Relaxed surfaces of NTi2Zn2 (P-3m1)

Miller indices refer to the conventional cell with roughly a = 3.0 Å, c = 8.7 Å. A slab's termination, or an adsorbate's site, needn't be the most stable one. Unless it was free, the lattice is the bulk crystal's, which may come from another functional.

A (0001) slab (NTi2Zn2), relaxed in RPBE:
5
Lattice="3.0279 0 0 -1.5139 2.6222 0 0 0 21.4118" pbc="T T F"
Zn 0 1.748 7.358
Ti 1.514 0.874 9.553
N 0 0 10.706
Ti 0 1.748 11.859
Zn 1.514 0.874 14.054

A (0001) slab with H added as an adsorbate (HN4Ti8Zn8), relaxed in RPBE with the first 12 atoms held:
21
Lattice="6.0558 0 0 -3.0279 5.2444 0 0 0 21.4118" pbc="T T F"
Zn 0 1.748 6.108
Zn 3.028 1.748 6.108
Zn -1.514 4.37 6.108
Zn 1.514 4.37 6.108
Ti 1.514 0.874 8.303
Ti 4.542 0.874 8.303
Ti 0 3.496 8.303
Ti 3.028 3.496 8.303
N 0 0 9.456
N 3.028 0 9.456
N -1.514 2.622 9.456
N 1.514 2.622 9.456
Ti 3.028 1.754 10.581
Ti -1.519 4.367 10.581
Ti 1.519 4.367 10.581
Ti 0 1.748 10.73
Zn 1.686 0.773 12.799
Zn 4.37 0.773 12.799
H 0 1.746 12.785
Zn 3.028 3.495 12.753
Zn 0 3.694 12.799

A (0001) slab with H added as an adsorbate (HN4Ti8Zn8), relaxed in RPBE with the first 12 atoms held:
21
Lattice="6.0558 0 0 -3.0279 5.2444 0 0 0 21.4118" pbc="T T F"
Zn 0 1.748 6.108
Zn 3.028 1.748 6.108
Zn -1.514 4.37 6.108
Zn 1.514 4.37 6.108
Ti 1.514 0.874 8.303
Ti 4.542 0.874 8.303
Ti 0 3.496 8.303
Ti 3.028 3.496 8.303
N 0 0 9.456
N 3.028 0 9.456
N -1.514 2.622 9.456
N 1.514 2.622 9.456
Ti -1.523 4.365 10.547
Ti 3.036 1.738 10.606
Ti 1.509 4.382 10.606
Ti 0.014 1.756 10.659
Zn 1.582 0.786 12.833
Zn 4.593 0.903 12.788
Zn 2.843 3.39 12.759
Zn -0.042 3.6 12.833
H -0.999 4.668 13.928

A (0001) slab with Cl added as an adsorbate (ClN4Ti8Zn8), relaxed in RPBE with the first 12 atoms held:
21
Lattice="6.0558 0 0 -3.0279 5.2444 0 0 0 21.4118" pbc="T T F"
Zn 0 1.748 6.108
Zn 3.028 1.748 6.108
Zn -1.514 4.37 6.108
Zn 1.514 4.37 6.108
Ti 1.514 0.874 8.303
Ti 4.542 0.874 8.303
Ti 0 3.496 8.303
Ti 3.028 3.496 8.303
N 0 0 9.456
N 3.028 0 9.456
N -1.514 2.622 9.456
N 1.514 2.622 9.456
Ti -0.006 1.745 10.623
Ti 3.034 1.745 10.623
Ti -1.514 4.37 10.553
Ti 1.514 4.378 10.623
Zn 4.533 0.869 12.741
Zn 1.511 0.953 12.805
Zn 0.067 3.454 12.805
Zn 2.958 3.456 12.806
Cl -1.519 4.367 14.596

A (0001) slab with Cl added as an adsorbate (ClN4Ti8Zn8), relaxed in RPBE with the first 12 atoms held:
21
Lattice="6.0558 0 0 -3.0279 5.2444 0 0 0 21.4118" pbc="T T F"
Zn 0 1.748 6.108
Zn 3.028 1.748 6.108
Zn -1.514 4.37 6.108
Zn 1.514 4.37 6.108
Ti 1.514 0.874 8.303
Ti 4.542 0.874 8.303
Ti 0 3.496 8.303
Ti 3.028 3.496 8.303
N 0 0 9.456
N 3.028 0 9.456
N -1.514 2.622 9.456
N 1.514 2.622 9.456
Ti 0 1.738 10.568
Ti -1.523 4.376 10.568
Ti 1.523 4.376 10.568
Ti 3.028 1.748 10.73
Zn 0 3.496 12.654
Zn 1.514 0.874 12.818
Zn 4.542 0.874 12.818
Zn 3.028 3.497 12.818
Cl 0 0 14.727

A (0001) slab with Cl added as an adsorbate (ClN4Ti8Zn8), relaxed in RPBE with the first 12 atoms held:
21
Lattice="6.0558 0 0 -3.0279 5.2444 0 0 0 21.4118" pbc="T T F"
Zn 0 1.748 6.108
Zn 3.028 1.748 6.108
Zn -1.514 4.37 6.108
Zn 1.514 4.37 6.108
Ti 1.514 0.874 8.303
Ti 4.542 0.874 8.303
Ti 0 3.496 8.303
Ti 3.028 3.496 8.303
N 0 0 9.456
N 3.028 0 9.456
N -1.514 2.622 9.456
N 1.514 2.622 9.456
Ti -0.002 1.749 10.594
Ti 3.03 1.749 10.594
Ti -1.514 4.368 10.594
Ti 1.514 4.37 10.656
Zn 4.542 0.817 12.753
Zn 1.514 0.874 12.819
Zn 0.049 3.525 12.753
Zn 2.978 3.525 12.753
Cl 1.514 0.874 15.065
